Relaxed surfaces of Sc2NiAs (Cmcm)

Miller indices refer to the conventional cell with roughly a = 3.7 Å, b = 20.3 Å, c = 3.9 Å. A slab's termination, or an adsorbate's site, needn't be the most stable one. Unless it was free, the lattice is the bulk crystal's, which may come from another functional.

A (010) slab (2 As, 2 Ni and 4 Sc atoms), relaxed in r2SCAN:
8
Lattice="3.7299 0 0 0 3.8347 0 0 0 22.8876" pbc="T T F"
As 0 0.959 7.412
Sc 1.865 2.876 7.835
Sc 0 0.959 10.101
Ni 1.865 2.876 10.742
Ni 1.865 0.959 12.146
Sc 0 2.876 12.787
Sc 1.865 0.959 15.053
As 0 2.876 15.475
